Relaxed crystal structures

Ti35Al14C21P (R3), no spin, relaxed in r2SCAN:
{"group": "R3", "cell": {"a": 8.146, "c": 48.74}, "sites": [["P", "3a", 0, 0, 0.2381], ["Ti", "3a", 0, 0, 0.0005], ["Ti", "9b", 0.2853, 0.857, 0.0003], ["Ti", "9b", 0.7143, 0.1426, 0.0006], ["Ti", "3a", 0, 0, 0.1903], ["Ti", "9b", 0.2892, 0.856, 0.189], ["Ti", "9b", 0.7101, 0.1423, 0.1895], ["Ti", "3a", 0, 0, 0.809], ["Ti", "9b", 0.2855, 0.8563, 0.8095], ["Ti", "9b", 0.714, 0.1418, 0.8089], ["Ti", "3a", 0, 0, 0.2854], ["Ti", "9b", 0.2886, 0.8563, 0.2855], ["Ti", "9b", 0.7105, 0.1423, 0.2851], ["Ti", "3a", 0, 0, 0.7157], ["Ti", "9b", 0.286, 0.8572, 0.7156], ["Ti", "9b", 0.7143, 0.1431, 0.7156], ["Al", "3a", 0, 0, 0.0961], ["Al", "9b", 0.2855, 0.858, 0.0959], ["Al", "9b", 0.716, 0.1432, 0.0958], ["Al", "3a", 0, 0, 0.9039], ["Al", "9b", 0.3116, 0.0571, 0.237], ["Al", "9b", 0.5297, 0.8896, 0.2371], ["C", "3a", 0, 0, 0.4986], ["C", "9b", 0.2866, 0.8574, 0.499], ["C", "9b", 0.7146, 0.1421, 0.4997], ["C", "3a", 0, 0, 0.3602], ["C", "9b", 0.2856, 0.8572, 0.3603], ["C", "9b", 0.7143, 0.1428, 0.3603], ["C", "3a", 0, 0, 0.641], ["C", "9b", 0.2867, 0.8573, 0.6408], ["C", "9b", 0.7148, 0.1414, 0.6404]]}
